Relaxed structures: P63/mmc MoS2(0001) on R-3m Sb2Te2Se(0001)

7 cells of MoS2(0001) on 4 of Sb2Te2Se(0001), with [1-540] along [1-210]; the film is strained by +0.0% and +0.0% in the plane and +0.5% along its normal. The learned potential PET-MAD placed the film on the substrate, for up to three pairs of terminations. DFT then relaxed up to 6 Å on each side of the interface, with the rest of the substrate held and the rest of the film rigid, and the same atoms of each slab alone.

The interface (28 Mo, 56 S, 24 Sb, 12 Se and 24 Te atoms), relaxed in r2SCAN+rVV10:
144
Lattice="8.3982 0 0 -4.1991 7.273 0 0 0 67.2" pbc="T T F"
Te -2.095 3.635 7.389
Te 2.104 3.635 7.389
Te -4.194 7.272 7.389
Te 0.005 7.272 7.389
Sb 2.103 1.214 9.112
Sb 6.302 1.214 9.112
Sb 0.004 4.85 9.112
Sb 4.203 4.85 9.112
Se 0.006 2.427 10.909
Se 4.205 2.427 10.909
Se -2.094 6.063 10.909
Se 2.105 6.063 10.909
Sb 0 0 12.703
Sb 4.199 0 12.703
Sb -2.1 3.636 12.703
Sb 2.099 3.636 12.703
Te 2.099 1.212 14.437
Te 6.299 1.212 14.437
Te 0 4.849 14.437
Te 4.199 4.849 14.437
Te 0 2.424 17.546
Te 4.199 2.424 17.546
Te -2.1 6.061 17.546
Te 2.099 6.061 17.546
Sb 0 0 19.28
Sb 4.199 0 19.28
Sb -2.099 3.636 19.28
Sb 2.099 3.636 19.28
Se 2.099 1.212 21.062
Se 6.299 1.212 21.062
Se 0 4.849 21.062
Se 4.199 4.849 21.062
Sb 0 2.424 22.843
Sb 4.199 2.424 22.843
Sb -2.1 6.061 22.843
Sb 2.099 6.061 22.843
Te 0 0 24.577
Te 4.199 0 24.577
Te -2.099 3.636 24.577
Te 2.099 3.636 24.577
Te 2.099 1.212 27.686
Te 6.299 1.212 27.686
Te 0 4.849 27.686
Te 4.199 4.849 27.686
Sb 0 2.424 29.421
Sb 4.199 2.424 29.421
Sb -2.1 6.061 29.421
Sb 2.099 6.061 29.421
Se 4.196 0.013 31.205
Se 8.389 0.002 31.209
Se 2.096 3.631 31.203
Se 6.283 3.642 31.205
Sb 2.107 1.21 32.992
Sb 6.302 1.208 32.998
Sb 0.004 4.844 32.972
Sb 4.204 4.84 32.99
Te -0.002 2.449 34.72
Te 4.186 2.428 34.731
Te -2.104 6.049 34.709
Te 2.069 6.068 34.718
S 4.831 0.509 38.157
S -0.574 1.541 38.173
S 2.424 2.588 38.16
S 5.432 3.634 38.16
S 0.03 4.67 38.156
S 3.04 5.705 38.175
S -2.374 6.754 38.181
Mo 6.626 0.162 39.725
Mo 1.227 1.207 39.729
Mo 4.228 2.245 39.713
Mo -1.17 3.282 39.717
Mo 1.83 4.322 39.718
Mo 4.832 5.361 39.729
Mo -0.57 6.401 39.719
S 4.826 0.513 41.273
S -0.574 1.552 41.28
S 2.433 2.593 41.274
S 5.431 3.623 41.274
S 0.031 4.667 41.271
S 3.029 5.703 41.28
S -2.366 6.747 41.283
S 6.631 0.165 44.376
S 1.232 1.204 44.376
S 4.232 2.243 44.376
S -1.167 3.282 44.376
S 1.832 4.321 44.376
S 4.832 5.36 44.376
S -0.567 6.399 44.376
Mo 4.831 0.511 45.932
Mo -0.568 1.55 45.932
Mo 2.432 2.589 45.932
Mo 5.431 3.628 45.932
Mo 0.032 4.667 45.932
Mo 3.031 5.706 45.932
Mo -2.367 6.745 45.932
S 6.631 0.165 47.488
S 1.232 1.204 47.488
S 4.232 2.243 47.488
S -1.167 3.282 47.488
S 1.832 4.321 47.488
S 4.831 5.36 47.488
S -0.567 6.399 47.488
S 4.833 0.524 50.602
S -0.566 1.563 50.602
S 2.433 2.602 50.602
S 5.432 3.641 50.602
S 0.034 4.68 50.602
S 3.033 5.719 50.602
S -2.366 6.758 50.602
Mo 6.633 0.177 52.158
Mo 1.234 1.216 52.158
Mo 4.233 2.255 52.158
Mo -1.165 3.294 52.158
Mo 1.834 4.333 52.158
Mo 4.833 5.372 52.158
Mo -0.566 6.411 52.158
S 4.833 0.523 53.715
S -0.566 1.562 53.715
S 2.434 2.601 53.715
S 5.433 3.64 53.715
S 0.034 4.679 53.715
S 3.034 5.718 53.715
S -2.365 6.757 53.715
S 6.63 0.178 56.766
S 1.231 1.218 56.766
S 4.231 2.256 56.766
S -1.168 3.296 56.766
S 1.831 4.335 56.766
S 4.831 5.373 56.766
S -0.568 6.412 56.766
Mo 4.83 0.523 58.322
Mo -0.569 1.562 58.322
Mo 2.43 2.601 58.322
Mo 5.43 3.64 58.322
Mo 0.031 4.679 58.322
Mo 3.03 5.718 58.322
Mo -2.369 6.757 58.322
S 6.631 0.178 59.877
S 1.232 1.217 59.877
S 4.231 2.256 59.877
S -1.168 3.295 59.877
S 1.832 4.334 59.877
S 4.831 5.373 59.877
S -0.568 6.412 59.877

The strained slab of P63/mmc MoS2(0001) alone (28 Mo and 56 S atoms), relaxed in r2SCAN+rVV10:
84
Lattice="8.3982 0 0 -4.1991 7.273 0 0 0 35.84" pbc="T T F"
S 4.83 0.509 7.089
S -0.568 1.548 7.09
S 2.431 2.587 7.09
S 5.43 3.626 7.09
S 0.031 4.665 7.089
S 3.03 5.704 7.089
S -2.368 6.743 7.09
Mo 6.629 0.162 8.646
Mo 1.231 1.201 8.646
Mo 4.23 2.24 8.645
Mo -1.169 3.279 8.645
Mo 1.83 4.318 8.645
Mo 4.83 5.357 8.646
Mo -0.569 6.396 8.645
S 4.829 0.511 10.2
S -0.57 1.55 10.201
S 2.43 2.589 10.2
S 5.429 3.628 10.2
S 0.03 4.666 10.2
S 3.03 5.706 10.201
S -2.369 6.744 10.2
S 6.628 0.162 13.249
S 1.23 1.201 13.249
S 4.229 2.24 13.249
S -1.17 3.279 13.249
S 1.829 4.318 13.249
S 4.829 5.357 13.249
S -0.57 6.396 13.249
Mo 4.828 0.509 14.805
Mo -0.571 1.548 14.805
Mo 2.429 2.587 14.805
Mo 5.428 3.626 14.805
Mo 0.029 4.665 14.805
Mo 3.029 5.704 14.805
Mo -2.37 6.743 14.805
S 6.628 0.163 16.361
S 1.229 1.202 16.361
S 4.229 2.24 16.361
S -1.17 3.28 16.361
S 1.829 4.319 16.361
S 4.829 5.357 16.361
S -0.57 6.396 16.361
S 4.83 0.521 19.476
S -0.569 1.56 19.476
S 2.43 2.599 19.476
S 5.43 3.639 19.476
S 0.031 4.678 19.476
S 3.03 5.716 19.476
S -2.369 6.755 19.476
Mo 6.63 0.175 21.032
Mo 1.231 1.214 21.032
Mo 4.231 2.253 21.032
Mo -1.168 3.292 21.032
Mo 1.831 4.331 21.032
Mo 4.83 5.37 21.032
Mo -0.568 6.409 21.032
S 4.83 0.521 22.588
S -0.568 1.56 22.588
S 2.431 2.599 22.588
S 5.43 3.638 22.588
S 0.032 4.677 22.588
S 3.031 5.716 22.588
S -2.368 6.755 22.588
S 6.627 0.176 25.639
S 1.228 1.215 25.639
S 4.228 2.254 25.639
S -1.171 3.293 25.639
S 1.828 4.332 25.639
S 4.828 5.371 25.639
S -0.571 6.41 25.639
Mo 4.827 0.521 27.195
Mo -0.572 1.56 27.195
Mo 2.428 2.599 27.195
Mo 5.427 3.638 27.195
Mo 0.028 4.677 27.195
Mo 3.027 5.716 27.195
Mo -2.371 6.755 27.195
S 6.628 0.175 28.751
S 1.229 1.214 28.751
S 4.228 2.253 28.751
S -1.171 3.292 28.751
S 1.829 4.331 28.751
S 4.828 5.37 28.751
S -0.571 6.409 28.751
